Relaxed structures from a DFT study of As on Al's site at the antiphase boundary on (110) in AlAs (F-43m)

They can include metastable forms and reference structures, such as a clean host or a free molecule. Learned potentials proposed many of the starting structures, and made any amorphous part.

A guest at one site (Al107As109), relaxed in r2SCAN:
216
Lattice="0 11.3577 0 -12.0466 0 0 0 0 36.3408" pbc="T T T"
Al -10.034 3.06 0.922
Al -6.027 3.059 0.904
Al -2.001 3.066 0.902
As -12.04 4.482 0.9
As -8.032 4.481 0.889
As -4.017 4.47 0.891
Al -10.028 8.739 0.914
Al -6.016 8.727 0.911
Al -2.006 8.724 0.934
As -4.01 10.149 0.884
As -12.042 10.152 0.926
As -8.02 10.151 0.894
Al -8.034 0.216 2.892
Al -4.037 0.224 2.869
Al -12.027 0.277 2.887
As -6.031 1.646 2.922
As -2.015 1.633 2.917
Al -8.035 5.891 2.897
Al -4.009 5.88 2.897
Al 0 5.901 2.907
As -10.039 7.325 2.935
As -6.022 7.298 2.927
As -10.017 1.662 2.952
As -2.018 7.303 2.953
As -12.012 10.101 4.822
As -4.052 10.167 4.843
Al -6.014 3.076 4.939
Al -1.936 3.091 4.89
As -11.977 4.466 4.883
As -8.018 4.479 4.884
As -3.983 4.452 4.894
Al -6.036 8.76 4.914
As -8.011 10.193 4.907
Al -9.96 8.747 4.956
Al -2.043 8.778 4.966
Al -9.984 3.003 5.05
As -10.238 1.443 6.939
As -6.058 1.547 6.895
As -2.107 1.575 6.919
As -10.02 7.203 6.887
As -6.002 7.231 6.882
As -1.993 7.195 6.902
As -1.088 10.697 6.91
Al -4.079 0.053 6.965
Al -8.13 0.19 6.978
Al -12.031 5.741 6.982
Al -7.992 5.758 6.98
Al -4.007 5.751 6.983
Al -8.014 9.912 8.919
As -9.977 2.721 9.024
Al -11.969 4.171 8.973
Al -7.999 4.182 8.962
Al -3.996 4.169 8.965
As -10.033 8.436 9.01
As -6.042 8.396 9.05
Al -4.022 9.833 8.957
Al -0.049 9.783 8.994
As -5.996 2.715 9.055
As -1.95 2.733 9.075
As -2.046 8.319 9.096
Al -10.004 1.226 10.984
Al -6.02 1.184 11.013
Al -2.019 1.19 11.021
Al -10.046 6.892 11.004
Al -6.027 6.868 11.016
As -12.031 11.174 10.999
As -4.029 5.44 11.076
As -12.033 5.458 11.073
As -8.039 5.479 11.058
Al -2.015 6.818 11.06
As -8.026 11.136 11.06
As -4.012 11.131 11.056
As -10.032 2.621 13.022
As -6.03 2.625 13.021
As -2 2.629 13.023
Al -8.035 4.055 13.049
As -10.034 8.318 13.015
As -6.016 8.308 13.022
As -2.001 8.31 13.023
Al -12.04 9.731 13.011
Al -12.032 4.042 13.061
Al -4.021 4.033 13.067
Al -8.021 9.73 13.054
Al -4.01 9.725 13.056
Al -10.032 1.206 15.039
Al -6.024 1.209 15.042
Al -2.003 1.207 15.04
Al -10.037 6.89 15.035
Al -6.018 6.887 15.04
Al -2 6.889 15.044
As -12.043 11.145 15.025
As -12.041 5.468 15.057
As -8.029 5.471 15.052
As -4.009 5.469 15.056
As -8.026 11.144 15.059
As -4.013 11.149 15.054
Al -12.042 9.727 17.038
As -10.035 2.625 17.055
As -6.019 2.629 17.056
As -2.002 2.626 17.055
Al -12.041 4.047 17.058
Al -8.029 4.049 17.053
Al -4.01 4.048 17.057
As -10.035 8.306 17.053
As -6.018 8.304 17.057
As -2.004 8.308 17.058
Al -8.026 9.725 17.058
Al -4.012 9.728 17.055
As -12.042 11.145 19.045
Al -10.035 1.207 19.072
Al -6.019 1.209 19.072
Al -2.003 1.207 19.071
As -12.042 5.467 19.058
As -8.028 5.468 19.056
As -4.01 5.467 19.058
Al -10.035 6.887 19.071
Al -6.019 6.885 19.073
Al -2.003 6.887 19.074
As -8.026 11.146 19.058
As -4.012 11.147 19.057
Al -12.042 9.724 21.05
As -10.035 2.626 21.092
As -6.019 2.628 21.093
As -2.003 2.626 21.092
Al -12.042 4.044 21.058
Al -8.028 4.045 21.056
Al -4.011 4.044 21.057
As -10.035 8.306 21.091
As -6.019 8.305 21.093
As -2.003 8.307 21.093
Al -8.026 9.723 21.057
Al -4.012 9.723 21.056
As -8.027 5.459 23.05
As -12.042 11.136 23.047
As -4.011 11.137 23.05
Al -10.035 1.185 23.099
Al -6.019 1.186 23.099
Al -2.003 1.185 23.098
As -12.042 5.458 23.051
As -4.011 5.458 23.051
Al -10.035 6.865 23.098
Al -6.019 6.863 23.099
Al -2.003 6.865 23.099
As -8.027 11.137 23.051
As -10.035 2.718 25.064
As -6.019 2.719 25.063
As -2.003 2.718 25.063
As -10.035 8.398 25.063
As -6.019 8.397 25.063
As -2.003 8.397 25.064
Al -12.042 4.178 25.155
Al -8.027 4.179 25.154
Al -4.011 4.179 25.155
Al -12.042 9.858 25.153
Al -8.027 9.857 25.155
Al -4.012 9.857 25.154
Al -12.042 0.086 27.139
Al -8.027 0.087 27.138
Al -4.011 0.087 27.136
Al -12.042 5.766 27.138
Al -8.027 5.766 27.137
Al -4.011 5.766 27.138
As -10.035 1.547 27.23
As -6.019 1.548 27.228
As -2.003 1.547 27.229
As -10.035 7.227 27.228
As -6.019 7.226 27.228
As -2.003 7.226 27.229
Al -10.035 3.08 29.195
Al -6.019 3.081 29.193
Al -2.003 3.08 29.193
As -12.042 4.486 29.242
As -8.028 4.486 29.241
As -4.011 4.486 29.242
Al -10.035 8.759 29.194
Al -6.019 8.759 29.193
Al -2.003 8.759 29.195
As -12.042 10.165 29.245
As -8.027 10.165 29.241
As -4.011 10.164 29.24
Al -12.042 0.221 31.241
Al -8.027 0.222 31.235
Al -4.011 0.222 31.232
As -10.035 1.639 31.202
As -6.019 1.639 31.198
As -2.003 1.638 31.199
Al -12.042 5.899 31.237
Al -8.028 5.899 31.235
Al -4.01 5.9 31.236
As -10.035 7.318 31.2
As -6.019 7.316 31.198
As -2.003 7.318 31.202
Al -10.036 3.055 33.226
Al -6.019 3.059 33.219
Al -2.002 3.058 33.22
As -12.042 4.477 33.237
As -8.029 4.476 33.234
As -4.01 4.477 33.235
Al -10.035 8.738 33.221
Al -6.019 8.737 33.218
Al -2.003 8.737 33.225
As -12.043 10.157 33.245
As -8.027 10.156 33.233
As -4.011 10.156 33.229
Al -8.027 0.216 35.236
Al -4.012 0.217 35.23
As -10.036 1.637 35.245
As -6.021 1.637 35.231
As -2.002 1.637 35.236
Al -12.043 5.898 35.238
Al -8.029 5.9 35.232
Al -4.01 5.898 35.236
As -10.037 7.321 35.237
As -6.019 7.316 35.231
As -2.002 7.321 35.243
Al -12.042 0.215 35.252

A guest at one site (Al107As109), relaxed in r2SCAN:
216
Lattice="0 11.3577 0 -12.0466 0 0 0 0 36.3408" pbc="T T T"
Al -10.026 3.055 0.921
Al -6.017 3.062 0.908
Al -1.995 3.063 0.908
As -12.031 4.477 0.896
As -8.023 4.484 0.88
As -4.005 4.476 0.895
Al -10.025 8.744 0.909
Al -1.992 8.739 0.914
Al -5.998 8.75 0.898
As -12.032 10.162 0.936
As -8.015 10.159 0.896
As -3.993 10.165 0.884
Al -12.031 0.238 2.939
Al -8.024 0.224 2.895
Al -4.011 0.221 2.885
As -6.014 1.639 2.926
As -1.998 1.632 2.926
Al -12.022 5.891 2.899
Al -7.987 5.942 2.852
Al -3.991 5.887 2.902
As -10.028 7.332 2.929
As -5.981 7.34 2.915
As -1.983 7.307 2.926
As -10.025 1.649 2.956
As -7.967 4.541 4.816
Al -1.952 3.047 4.935
Al -9.974 3.121 4.944
Al -5.997 3.076 4.937
As -12.016 4.47 4.893
As -3.969 4.454 4.894
Al -2.064 8.708 4.949
Al -10.024 8.758 4.948
Al -6.045 8.762 4.933
As -4.026 10.149 4.867
As -0.053 10.12 4.942
As -8.043 10.188 4.901
As -5.881 1.517 6.887
As -1.969 1.458 6.921
As -10.045 7.214 6.875
As -6.038 7.226 6.889
As -2.033 7.184 6.899
Al -3.964 0.003 6.997
Al -7.958 0.125 7.003
As -11.87 0.162 6.97
Al -8.033 5.748 6.97
Al -4.048 5.741 6.99
Al -0.002 5.755 6.988
As -9.166 2.237 7.069
Al -8.128 4.064 8.852
Al -0.066 9.855 8.88
As -6.051 2.685 9.039
As -2.037 2.685 9.048
Al -4.065 4.146 8.959
Al -0.062 4.19 8.985
As -10.078 8.43 9.009
As -2.028 8.379 9.045
Al -4.044 9.82 8.99
Al -8.044 9.867 8.955
As -6.052 8.38 9.062
As -10.178 2.728 9.215
Al -6.041 1.18 11.014
Al -2.032 1.172 11.023
As -8.032 5.431 10.995
Al -6.047 6.837 11.021
Al -10.03 6.859 10.99
Al -2.015 6.861 11.035
As -0.033 11.108 11.003
Al -10.067 1.15 11.069
As -4.016 5.449 11.052
As -0.012 5.472 11.079
As -8.046 11.125 11.07
As -4.037 11.125 11.073
As -10.053 2.618 13.046
As -6.046 2.629 13.013
As -2.02 2.62 13.019
Al -4.032 4.036 13.048
Al -8.052 4.062 13.02
As -10.051 8.292 13.005
As -6.035 8.291 13.021
As -2.034 8.299 13.033
Al -0.019 9.696 13.019
Al -0.011 4.036 13.058
Al -8.043 9.707 13.059
Al -4.039 9.716 13.068
Al -6.041 1.208 15.034
Al -2.018 1.197 15.036
As -8.048 5.455 15.046
Al -10.051 6.877 15.032
Al -6.04 6.873 15.04
Al -2.024 6.872 15.046
As -0.011 11.132 15.022
Al -10.051 1.199 15.052
As -4.031 5.455 15.052
As -0.014 5.459 15.058
As -8.043 11.137 15.054
As -4.032 11.146 15.058
As -10.05 8.298 17.049
Al -0.011 9.719 17.036
As -10.052 2.617 17.066
As -6.037 2.62 17.055
As -2.017 2.616 17.053
Al -8.045 4.041 17.05
Al -4.027 4.036 17.053
Al -0.011 4.039 17.058
As -6.034 8.295 17.055
As -2.021 8.299 17.056
Al -8.041 9.718 17.055
Al -4.029 9.72 17.056
As -0.009 11.136 19.045
Al -10.049 1.198 19.077
Al -6.034 1.201 19.07
Al -2.016 1.199 19.069
As -8.041 5.461 19.053
As -4.024 5.459 19.054
As -0.009 5.462 19.057
Al -10.048 6.881 19.067
Al -6.032 6.878 19.071
Al -2.017 6.881 19.072
As -8.04 11.138 19.057
As -4.026 11.14 19.057
Al -0.007 9.718 21.049
As -10.046 2.621 21.095
As -6.031 2.622 21.091
As -2.014 2.621 21.09
Al -8.039 4.04 21.053
Al -4.022 4.038 21.054
Al -0.007 4.039 21.056
As -10.046 8.301 21.089
As -6.03 8.299 21.091
As -2.015 8.301 21.092
Al -8.037 9.717 21.056
Al -4.023 9.718 21.056
As -8.036 5.454 23.047
As -4.019 5.454 23.048
As -0.005 5.455 23.05
As -8.035 11.133 23.049
As -4.02 11.134 23.049
As -0.005 11.132 23.046
Al -10.043 1.18 23.099
Al -6.028 1.182 23.097
Al -2.012 1.181 23.096
Al -10.044 6.861 23.096
Al -6.027 6.859 23.097
Al -2.012 6.86 23.098
As -10.041 2.715 25.063
As -6.025 2.716 25.061
As -2.009 2.715 25.061
As -10.04 8.395 25.061
As -6.025 8.394 25.061
As -2.009 8.395 25.062
Al -8.033 4.176 25.151
Al -4.017 4.176 25.153
Al -0.002 4.176 25.154
Al -8.032 9.855 25.153
Al -4.017 9.855 25.153
Al -0.002 9.855 25.152
Al -8.03 0.086 27.135
Al -4.015 0.086 27.135
Al 0.001 0.085 27.138
Al -12.045 5.764 27.136
Al -8.031 5.765 27.133
Al -4.014 5.764 27.136
As -10.038 1.545 27.229
As -6.022 1.547 27.227
As -2.007 1.546 27.228
As -10.038 7.226 27.227
As -6.022 7.224 27.227
As -2.006 7.225 27.228
Al -10.036 3.079 29.193
Al -6.019 3.081 29.19
Al -2.003 3.08 29.191
As -12.043 4.486 29.241
As -8.028 4.486 29.237
As -4.011 4.486 29.241
Al -10.035 8.76 29.191
Al -6.019 8.759 29.19
Al -2.003 8.759 29.192
As -12.043 10.166 29.246
As -8.027 10.165 29.24
As -4.011 10.165 29.239
Al -12.04 0.222 31.243
Al -8.024 0.222 31.233
Al -4.009 0.223 31.231
As -10.033 1.639 31.201
As -6.017 1.64 31.196
As -2.001 1.64 31.199
Al -12.039 5.902 31.234
Al -8.026 5.902 31.228
Al -4.008 5.902 31.234
As -10.033 7.321 31.198
As -6.017 7.318 31.196
As -2.001 7.32 31.2
Al -10.03 3.058 33.221
Al -6.014 3.061 33.215
Al -1.997 3.062 33.217
As -12.036 4.48 33.234
As -8.023 4.479 33.226
As -4.005 4.48 33.235
Al -10.031 8.741 33.218
Al -6.014 8.739 33.214
Al -1.998 8.74 33.221
As -8.022 10.158 33.233
As -4.006 10.159 33.231
As -12.038 10.161 33.25
Al -8.019 0.22 35.234
Al -4.002 0.227 35.227
As -10.026 1.642 35.242
As -6.013 1.643 35.232
As -1.993 1.645 35.235
Al -12.034 5.9 35.235
Al -8.022 5.9 35.223
Al -4.004 5.9 35.236
As -10.029 7.323 35.234
As -6.012 7.321 35.23
As -1.995 7.321 35.238
Al -12.034 0.222 35.258

A guest at one site (Al107As109), relaxed in r2SCAN:
216
Lattice="0 11.3577 0 -12.0466 0 0 0 0 36.3408" pbc="T T T"
Al -10.043 3.027 0.932
Al -6.024 3.021 0.898
Al -2.004 3.027 0.932
As -8.027 4.437 0.884
As -4.02 4.437 0.884
As 0 4.449 0.9
Al -10.04 8.716 0.905
Al -6.024 8.729 0.906
Al -2.007 8.716 0.905
As -8.036 10.141 0.897
As -4.012 10.141 0.897
As 0 10.138 0.898
Al -8.034 0.203 2.9
Al -4.013 0.203 2.9
Al 0 0.176 2.92
As -6.024 1.617 2.929
Al -8.013 5.875 2.866
Al -4.034 5.875 2.866
Al 0 5.865 2.902
As -10.024 7.267 2.9
As -6.024 7.315 2.924
As -2.023 7.267 2.9
As -10.047 1.613 2.969
As -2 1.613 2.969
As 0 9.939 4.787
Al -6.024 3.077 4.922
As 0 4.448 4.902
As -8.022 4.488 4.871
As -4.025 4.488 4.871
Al -9.989 8.675 4.914
Al -2.058 8.675 4.914
Al -6.023 8.761 4.93
As -8.038 10.156 4.898
As -4.009 10.156 4.899
Al -10.015 3.071 4.971
Al -2.032 3.071 4.971
As 0 0.189 6.787
As -6.024 1.56 6.885
As -10.026 7.19 6.893
As -6.024 7.232 6.895
As -2.021 7.19 6.893
Al -7.973 0.079 7.009
Al -4.074 0.079 7.009
As -9.848 1.634 6.996
As -2.2 1.634 6.996
Al 0 5.75 6.987
Al -8.009 5.75 6.983
Al -4.038 5.75 6.983
Al 0 9.923 8.812
Al -8.002 4.201 8.982
Al -4.045 4.201 8.982
Al 0 4.193 8.985
As -10.058 8.442 9.007
As -1.989 8.442 9.007
Al -8.011 9.856 8.974
Al -4.036 9.856 8.974
As -6.024 2.708 9.059
As -10.008 2.784 9.126
As -2.039 2.784 9.126
As -6.023 8.382 9.071
Al -10.03 1.208 11.03
Al -6.024 1.189 11.023
Al -2.018 1.208 11.03
Al -10.047 6.91 11
Al -6.024 6.885 11.049
Al -2 6.91 11
As 0 11.162 10.958
As -8.035 5.501 11.072
As -4.013 5.501 11.072
As 0 5.495 11.071
As -8.033 11.145 11.073
As -4.014 11.145 11.073
As -10.043 2.645 13.032
As -2.004 2.645 13.032
As -6.024 2.651 13.015
As -10.043 8.332 13.014
As -6.024 8.334 13.041
As -2.005 8.332 13.014
Al 0 9.751 12.99
Al -8.036 4.068 13.053
Al -4.011 4.068 13.053
Al 0 4.068 13.058
Al -8.033 9.743 13.069
Al -4.014 9.743 13.069
Al -10.042 1.224 15.046
Al -6.024 1.231 15.039
Al -2.005 1.224 15.046
Al -10.042 6.905 15.035
Al -6.024 6.9 15.048
Al -2.005 6.905 15.035
As 0 11.159 15.015
As -8.034 5.484 15.056
As -4.013 5.484 15.056
As 0 5.484 15.059
As -8.031 11.169 15.063
As -4.016 11.169 15.063
Al 0 9.74 17.03
As -10.041 2.639 17.062
As -6.024 2.643 17.058
As -2.006 2.639 17.062
Al -8.034 4.062 17.056
Al -4.014 4.062 17.056
Al 0 4.062 17.06
As -10.039 8.32 17.052
As -6.024 8.318 17.063
As -2.008 8.32 17.052
Al -8.03 9.74 17.058
Al -4.017 9.74 17.058
As 0 11.152 19.042
Al -10.04 1.215 19.074
Al -6.024 1.218 19.072
Al -2.007 1.215 19.074
As -8.033 5.478 19.059
As -4.014 5.478 19.059
As 0 5.479 19.06
Al -10.04 6.898 19.069
Al -6.024 6.895 19.076
Al -2.008 6.898 19.069
As -8.031 11.156 19.061
As -4.016 11.156 19.061
Al 0 9.73 21.047
As -10.04 2.632 21.095
As -6.024 2.634 21.093
As -2.007 2.632 21.095
Al -8.032 4.05 21.056
Al -4.015 4.05 21.056
Al 0 4.051 21.057
As -10.039 8.313 21.092
As -6.024 8.311 21.096
As -2.008 8.313 21.092
Al -8.031 9.729 21.058
Al -4.016 9.729 21.058
As 0 11.139 23.045
Al -10.04 1.187 23.099
Al -6.024 1.188 23.098
Al -2.008 1.187 23.099
As -8.032 5.461 23.051
As -4.015 5.461 23.051
As 0 5.461 23.052
Al -10.039 6.867 23.097
Al -6.024 6.865 23.1
Al -2.008 6.867 23.097
As -8.031 11.14 23.052
As -4.016 11.14 23.052
As -10.039 2.716 25.065
As -6.024 2.717 25.063
As -2.008 2.716 25.065
As -10.039 8.396 25.062
As -6.024 8.395 25.065
As -2.008 8.396 25.062
Al 0 9.857 25.15
Al -8.032 4.177 25.153
Al -4.015 4.177 25.153
Al 0 4.177 25.155
Al -8.031 9.855 25.154
Al -4.016 9.855 25.154
Al -8.031 0.081 27.138
Al -4.016 0.081 27.138
Al 0 0.082 27.135
Al -8.032 5.761 27.137
Al -4.015 5.761 27.137
Al 0 5.76 27.138
As -10.039 1.541 27.229
As -6.024 1.542 27.226
As -2.008 1.541 27.229
As -10.039 7.221 27.226
As -6.024 7.22 27.228
As -2.008 7.221 27.226
Al -10.039 3.07 29.196
Al -6.024 3.071 29.192
Al -2.008 3.07 29.196
As -8.031 4.476 29.238
As -4.016 4.476 29.238
As 0 4.475 29.24
Al -10.04 8.751 29.192
Al -6.023 8.751 29.194
Al -2.007 8.751 29.192
As -8.032 10.156 29.24
As -4.015 10.156 29.24
As 0 10.157 29.239
Al -8.032 0.208 31.236
Al -4.015 0.208 31.236
Al 0 0.209 31.236
As -10.039 1.626 31.202
As -6.024 1.625 31.195
As -2.008 1.626 31.202
Al -8.031 5.887 31.233
Al -4.016 5.887 31.233
Al 0 5.886 31.235
As -10.04 7.304 31.194
As -6.023 7.305 31.197
As -2.007 7.304 31.194
Al -10.039 3.043 33.226
Al -6.024 3.042 33.216
Al -2.008 3.043 33.226
As -8.031 4.461 33.23
As -4.016 4.461 33.23
As 0 4.462 33.235
Al -10.04 8.719 33.216
Al -6.024 8.719 33.221
Al -2.007 8.719 33.216
As -8.033 10.137 33.232
As -4.014 10.137 33.232
As 0 10.14 33.233
Al -8.035 0.198 35.233
Al -4.012 0.198 35.233
Al 0 0.199 35.236
As -10.04 1.622 35.243
As -6.024 1.61 35.223
As -2.007 1.621 35.243
Al -8.032 5.875 35.235
Al -4.015 5.875 35.235
Al 0 5.876 35.24
As -10.039 7.298 35.231
As -6.024 7.298 35.237
As -2.008 7.298 35.231

A guest at one site (Al107As109), relaxed in r2SCAN:
216
Lattice="0 11.3577 0 -12.0466 0 0 0 0 36.3408" pbc="T T T"
Al -10.04 3.104 0.827
Al -6.02 3.073 0.894
Al -2.012 3.073 0.894
As -8.024 4.5 0.86
As -4.016 4.495 0.885
As -0.008 4.5 0.86
Al -10.04 8.761 0.887
Al -6.015 8.759 0.886
Al -2.018 8.759 0.886
As -8.028 10.171 0.876
As -4.016 10.184 0.874
As -0.004 10.171 0.876
As -10.04 1.63 2.774
Al -8.029 5.948 2.834
Al -0.004 5.948 2.834
Al -8.022 0.23 2.878
Al -4.016 0.223 2.891
Al -0.01 0.23 2.878
As -6.021 1.649 2.914
As -2.011 1.649 2.914
Al -4.016 5.913 2.888
As -10.04 7.35 2.908
As -6.015 7.347 2.909
As -2.018 7.347 2.909
As -7.965 4.572 4.834
As -0.068 4.572 4.834
As -10.04 3.051 4.936
Al -6.02 3.077 4.924
Al -2.012 3.077 4.924
As -4.016 4.488 4.882
Al -10.04 8.774 4.931
Al -6.034 8.763 4.937
Al -1.998 8.763 4.937
As -12.042 10.186 4.887
As -8.037 10.186 4.887
As -4.016 10.162 4.886
As -6.029 1.544 6.894
As -2.004 1.544 6.894
As -10.04 7.23 6.891
As -6.033 7.207 6.898
As -1.999 7.207 6.898
Al -7.996 0.037 7.036
Al -0.037 0.037 7.036
Al -4.016 0.085 6.991
Al -12.03 5.753 6.996
Al -8.049 5.753 6.996
Al -4.016 5.758 6.991
As -10.039 1.403 7.112
Al -12.029 4.149 8.98
Al -8.05 4.149 8.98
Al -4.016 4.167 8.974
Al -8.001 9.811 8.997
Al -4.016 9.841 8.972
Al -0.031 9.811 8.997
As -6.026 2.709 9.062
As -2.007 2.709 9.062
As -10.039 8.389 9.065
As -6.002 8.355 9.082
As -2.03 8.355 9.082
As -10.04 2.683 9.177
Al -6.026 1.169 11.028
Al -2.007 1.169 11.028
Al -10.039 6.849 11.026
Al -6.014 6.83 11.042
Al -2.018 6.83 11.042
Al -10.04 1.155 11.1
As -8.032 5.442 11.077
As -4.016 5.42 11.091
As 0 5.442 11.077
As -8.028 11.116 11.086
As -4.016 11.124 11.074
As -0.004 11.116 11.086
As -6.028 2.607 13.036
As -2.004 2.607 13.036
As -10.04 8.29 13.032
As -6.02 8.286 13.037
As -2.012 8.286 13.037
As -10.039 2.612 13.081
Al -8.033 4.028 13.074
Al -4.016 4.014 13.081
Al 0 4.028 13.074
Al -8.028 9.702 13.075
Al -4.016 9.708 13.068
Al -0.004 9.702 13.076
Al -10.04 1.189 15.083
Al -6.026 1.189 15.054
Al -2.006 1.189 15.054
As -4.016 5.45 15.07
As -8.03 5.456 15.069
As -0.002 5.456 15.069
Al -10.039 6.872 15.052
Al -6.022 6.871 15.056
Al -2.011 6.871 15.056
As -8.032 11.128 15.073
As -4.016 11.132 15.066
As 0 11.128 15.073
As -10.04 2.617 17.085
As -6.025 2.614 17.066
As -2.008 2.614 17.066
Al -8.031 4.036 17.068
Al -4.016 4.033 17.069
Al -0.001 4.036 17.068
As -10.04 8.292 17.067
As -6.022 8.293 17.069
As -2.01 8.293 17.069
Al -8.031 9.71 17.071
Al -4.016 9.715 17.066
Al -0.001 9.71 17.071
Al -10.039 1.197 19.091
Al -6.025 1.198 19.08
Al -2.008 1.198 19.08
As -8.031 5.46 19.065
As -4.016 5.457 19.066
As -0.002 5.46 19.065
Al -10.039 6.876 19.08
Al -6.023 6.876 19.082
Al -2.01 6.876 19.082
As -8.032 11.137 19.067
As -4.016 11.139 19.064
As -0.001 11.137 19.067
As -10.04 2.623 21.103
As -6.024 2.622 21.097
As -2.008 2.622 21.097
Al -8.031 4.038 21.062
Al -4.016 4.037 21.063
Al -0.001 4.038 21.062
As -10.04 8.301 21.096
As -6.023 8.301 21.097
As -2.009 8.301 21.097
Al -8.031 9.716 21.063
Al -4.016 9.718 21.061
Al -0.001 9.716 21.063
As -8.031 5.458 23.05
As -0.001 5.458 23.05
Al -10.04 1.182 23.102
Al -6.024 1.183 23.1
Al -2.008 1.183 23.1
As -4.016 5.457 23.051
Al -10.04 6.862 23.1
Al -6.023 6.862 23.1
Al -2.009 6.862 23.1
As -8.032 11.136 23.051
As -4.016 11.137 23.05
As -0.001 11.136 23.051
As -10.04 2.721 25.057
As -6.024 2.721 25.059
As -2.008 2.721 25.059
As -10.04 8.4 25.059
As -6.023 8.4 25.059
As -2.009 8.4 25.059
Al -8.032 4.18 25.151
Al -4.016 4.179 25.153
Al -0.001 4.18 25.151
Al -8.031 9.858 25.153
Al -4.016 9.859 25.152
Al -0.001 9.858 25.153
Al -8.031 0.093 27.13
Al -4.016 0.093 27.129
Al -0.001 0.093 27.13
Al -8.031 5.772 27.128
Al -4.016 5.771 27.131
Al -0.001 5.772 27.128
As -10.04 1.552 27.219
As -6.024 1.552 27.223
As -2.008 1.552 27.223
As -10.04 7.231 27.223
As -6.023 7.23 27.223
As -2.009 7.23 27.223
Al -10.04 3.091 29.173
Al -6.024 3.09 29.182
Al -2.008 3.09 29.182
As -8.032 4.495 29.229
As -4.016 4.493 29.234
As -0.001 4.495 29.229
Al -10.04 8.769 29.181
Al -6.023 8.768 29.181
Al -2.01 8.768 29.181
As -8.031 10.172 29.232
As -4.016 10.174 29.232
As -0.002 10.172 29.232
Al -8.031 0.233 31.22
Al -4.016 0.235 31.22
Al -0.001 0.233 31.22
As -10.04 1.647 31.17
As -6.024 1.65 31.186
As -2.008 1.65 31.186
Al -8.031 5.915 31.216
Al -4.016 5.912 31.222
Al -0.001 5.915 31.216
As -10.04 7.33 31.186
As -6.023 7.33 31.185
As -2.01 7.33 31.185
Al -10.04 3.075 33.177
Al -6.025 3.075 33.201
Al -2.008 3.075 33.201
As -8.032 4.493 33.211
As -4.016 4.49 33.22
As -0.001 4.493 33.211
Al -10.04 8.754 33.202
Al -6.022 8.754 33.201
Al -2.011 8.754 33.201
As -8.031 10.17 33.22
As -4.016 10.174 33.219
As -0.002 10.17 33.22
Al -8.031 0.237 35.217
Al -4.016 0.242 35.215
Al -0.002 0.237 35.217
As -10.04 1.656 35.184
As -6.025 1.659 35.218
As -2.007 1.659 35.218
Al -8.027 5.92 35.204
Al -4.016 5.911 35.219
Al -0.005 5.92 35.204
As -10.04 7.335 35.217
As -6.019 7.336 35.215
As -2.013 7.336 35.215
